Relaxed crystal structures

La2TiVO6 (C2/m), relaxed in r2SCAN+U:
{"group": "I2/m", "cell": {"a": 5.638, "b": 5.561, "c": 7.886, "beta": 89.7}, "sites": [["La", "4i", 0.5098, 0, 0.2494], ["Ti", "2a", 0, 0, 0], ["V", "2c", 0, 0, 0.5], ["O", "4i", 0.0881, 0, 0.2415], ["O", "8j", 0.2413, 0.2447, 0.9514]]}
